Relaxed crystal structures

Li3Ni4SnO8 (C2/m), relaxed in r2SCAN:
{"group": "C2/m", "cell": {"a": 10.215, "b": 5.896, "c": 5.939, "beta": 125.14}, "sites": [["Li", "2a", 0, 0, 0], ["Li", "4f", 0.25, 0.25, 0.5], ["Ni", "2b", 0, 0.5, 0], ["Ni", "2c", 0, 0, 0.5], ["Ni", "4e", 0.25, 0.25, 0], ["Sn", "2d", 0, 0.5, 0.5], ["O", "4i", 0.2513, 0, 0.7785], ["O", "4i", 0.254, 0, 0.2356], ["O", "8j", 0.0019, 0.2541, 0.2567]]}

Na2NiSnO4 (P2/m), relaxed in r2SCAN:
{"group": "P2/m", "cell": {"a": 5.338, "b": 3.131, "c": 5.638, "beta": 108.26}, "sites": [["Ni", "1a", 0, 0, 0], ["Sn", "1e", 0.5, 0.5, 0], ["Na", "1f", 0, 0.5, 0.5], ["Na", "1g", 0.5, 0, 0.5], ["O", "2m", 0.2682, 0, 0.7888], ["O", "2n", 0.7578, 0.5, 0.7981]]}

La2NiSnO6 (P21/c), relaxed in r2SCAN:
{"group": "P2_1/n", "cell": {"a": 5.628, "b": 5.731, "c": 8.005, "beta": 90.34}, "sites": [["Ni", "2b", 0.5, 0, 0], ["Sn", "2c", 0, 0.5, 0], ["La", "4e", 0.9886, 0.0452, 0.2508], ["O", "4e", 0.0916, 0.4737, 0.2489], ["O", "4e", 0.7076, 0.2948, 0.0481], ["O", "4e", 0.704, 0.2913, 0.4506]]}

Na2Ni2SnO6 (C2), relaxed in r2SCAN:
{"group": "C2", "cell": {"a": 5.204, "b": 8.891, "c": 5.691, "beta": 106.59}, "sites": [["Ni", "2a", 0, 0, 0], ["Ni", "2a", 0, 0.3336, 0], ["Sn", "2a", 0, 0.6634, 0], ["Na", "2b", 0, 0.1777, 0.5], ["Na", "2b", 0, 0.848, 0.5], ["O", "4c", 0.7562, 0, 0.1901], ["O", "4c", 0.2126, 0.1566, 0.1899], ["O", "4c", 0.213, 0.8433, 0.191]]}

Ba2NiSnO6 (Fm-3m), relaxed in r2SCAN:
{"group": "Fm-3m", "cell": {"a": 8.013}, "sites": [["Ni", "4a", 0, 0, 0], ["Sn", "4b", 0.5, 0.5, 0.5], ["Ba", "8c", 0.25, 0.25, 0.25], ["O", "24e", 0.2416, 0, 0]]}

Ba2NiSnO6 (Fm-3m), relaxed in r2SCAN:
{"group": "Fm-3m", "cell": {"a": 8.146}, "sites": [["Ni", "4a", 0, 0, 0], ["Sn", "4b", 0.5, 0.5, 0.5], ["Ba", "8c", 0.25, 0.25, 0.25], ["O", "24e", 0.2472, 0, 0]]}

Ba2NiSnO6 (Fm-3m), relaxed in PBE+U:
{"group": "Fm-3m", "cell": {"a": 8.258}, "sites": [["Ni", "4a", 0, 0, 0], ["Sn", "4b", 0.5, 0.5, 0.5], ["Ba", "8c", 0.25, 0.25, 0.25], ["O", "24e", 0.2487, 0, 0]]}

KNiSnO4 (C2/m), relaxed in r2SCAN:
{"group": "C2/m", "cell": {"a": 10.393, "b": 6.159, "c": 7.384, "beta": 121.43}, "sites": [["Ni", "2a", 0, 0, 0], ["Ni", "2b", 0, 0.5, 0], ["Sn", "4e", 0.25, 0.25, 0], ["K", "4i", 0.1748, 0, 0.4935], ["O", "4i", 0.8934, 0, 0.1706], ["O", "4i", 0.4062, 0, 0.1648], ["O", "8j", 0.1353, 0.2666, 0.1596]]}

LiNiSnO4 (Imma), relaxed in r2SCAN:
{"group": "Imma", "cell": {"a": 5.7, "b": 6.16, "c": 8.726}, "sites": [["Li", "4e", 0, 0.25, 0.6282], ["Ni", "4c", 0.25, 0.25, 0.25], ["Sn", "4a", 0, 0, 0], ["O", "8h", 0, 0.0429, 0.2388], ["O", "8i", 0.2379, 0.25, 0.0044]]}

RbNiSnO4 (C2/m), relaxed in r2SCAN:
{"group": "C2/m", "cell": {"a": 10.415, "b": 6.177, "c": 7.632, "beta": 119.93}, "sites": [["Ni", "2a", 0, 0, 0], ["Ni", "2b", 0, 0.5, 0], ["Sn", "4e", 0.25, 0.25, 0], ["Rb", "4i", 0.1734, 0, 0.4924], ["O", "4i", 0.8893, 0, 0.1614], ["O", "4i", 0.4027, 0, 0.1579], ["O", "8j", 0.1316, 0.267, 0.1511]]}

KNiSnO4 (C2), relaxed in r2SCAN:
{"group": "C2", "cell": {"a": 13.176, "b": 6.048, "c": 5.265, "beta": 106.01}, "sites": [["Ni", "2a", 0, 0, 0], ["Ni", "2b", 0, 0.244, 0.5], ["Sn", "2a", 0, 0.4841, 0], ["Sn", "2b", 0, 0.7574, 0.5], ["K", "4c", 0.2459, -0.0162, 0.1936], ["O", "4c", 0.0798, 0.0194, 0.397], ["O", "4c", 0.0812, 0.4803, 0.4012], ["O", "4c", 0.0807, 0.2419, 0.8613], ["O", "4c", 0.0848, 0.7398, 0.8938]]}

CsNiSn2O6 (C2/m), relaxed in r2SCAN:
{"group": "C2/m", "cell": {"a": 15.344, "b": 9.284, "c": 5.327, "beta": 110.41}, "sites": [["Ni", "2a", 0, 0, 0], ["Ni", "2d", 0, 0.5, 0.5], ["Sn", "4g", 0, 0.3324, 0], ["Sn", "4h", 0, 0.1647, 0.5], ["Cs", "4i", 0.2451, 0, 0.2244], ["O", "4i", 0.0745, 0, 0.4094], ["O", "8j", 0.0726, 0.1714, 0.905], ["O", "4i", 0.568, 0, 0.8759], ["O", "8j", 0.07, 0.3496, 0.4167]]}

KNiSnO4 (P2/c), relaxed in r2SCAN:
{"group": "P2/c", "cell": {"a": 6.341, "b": 5.937, "c": 5.398, "beta": 94.44}, "sites": [["K", "2e", 0, 0.1812, 0.25], ["Ni", "2f", 0.5, 0.1226, 0.25], ["Sn", "2f", 0.5, 0.6379, 0.25], ["O", "4g", 0.3334, 0.1034, 0.5825], ["O", "4g", 0.3414, 0.3641, 0.0802]]}

KNiSn2O6 (C2/m), relaxed in r2SCAN:
{"group": "C2/m", "cell": {"a": 13.963, "b": 9.266, "c": 5.317, "beta": 112.61}, "sites": [["Ni", "2a", 0, 0, 0], ["Ni", "2d", 0, 0.5, 0.5], ["Sn", "4g", 0, 0.3322, 0], ["Sn", "4h", 0, 0.1645, 0.5], ["K", "4i", 0.2453, 0, 0.2292], ["O", "4i", 0.0831, 0, 0.4173], ["O", "8j", 0.0811, 0.1707, 0.9144], ["O", "4i", 0.5761, 0, 0.8839], ["O", "8j", 0.0782, 0.3499, 0.4257]]}

KNiSnO4 (C2), relaxed in r2SCAN+U:
{"group": "C2", "cell": {"a": 13.179, "b": 6.051, "c": 5.27, "beta": 106.03}, "sites": [["Ni", "2a", 0, 0, 0], ["Ni", "2b", 0, 0.2442, 0.5], ["Sn", "2a", 0, 0.4844, 0], ["Sn", "2b", 0, 0.7578, 0.5], ["K", "4c", 0.2461, 0.9838, 0.1937], ["O", "4c", 0.0805, 0.02, 0.4006], ["O", "4c", 0.0812, 0.4803, 0.4013], ["O", "4c", 0.0809, 0.2435, 0.8607], ["O", "4c", 0.0848, 0.7391, 0.8933]]}

KNiSnO4 (P2), relaxed in r2SCAN:
{"group": "P2", "cell": {"a": 6.39, "b": 6.046, "c": 5.285, "beta": 93.44}, "sites": [["Ni", "1c", 0.5, 0.1226, 0], ["Ni", "1d", 0.5, 0.8782, 0.5], ["Sn", "1c", 0.5, 0.6377, 0], ["Sn", "1d", 0.5, 0.3653, 0.5], ["K", "1a", 0, 0.1947, 0], ["K", "1b", 0, 0.807, 0.5], ["O", "2e", 0.3375, 0.102, 0.3334], ["O", "2e", 0.3355, 0.3809, 0.8228], ["O", "2e", 0.3427, 0.8829, 0.7958], ["O", "2e", 0.3396, 0.6422, 0.3335]]}

KNiSnO4 (C2/m), relaxed in r2SCAN:
{"group": "C2/m", "cell": {"a": 13.09, "b": 6.159, "c": 5.164, "beta": 104.86}, "sites": [["Ni", "2a", 0, 0, 0], ["Ni", "2b", 0, 0.5, 0], ["Sn", "4h", 0, 0.248, 0.5], ["K", "4i", 0.2464, 0, 0.1779], ["O", "4i", 0.0869, 0, 0.3982], ["O", "4i", 0.5814, 0, 0.363], ["O", "8j", 0.0802, 0.2708, 0.8982]]}
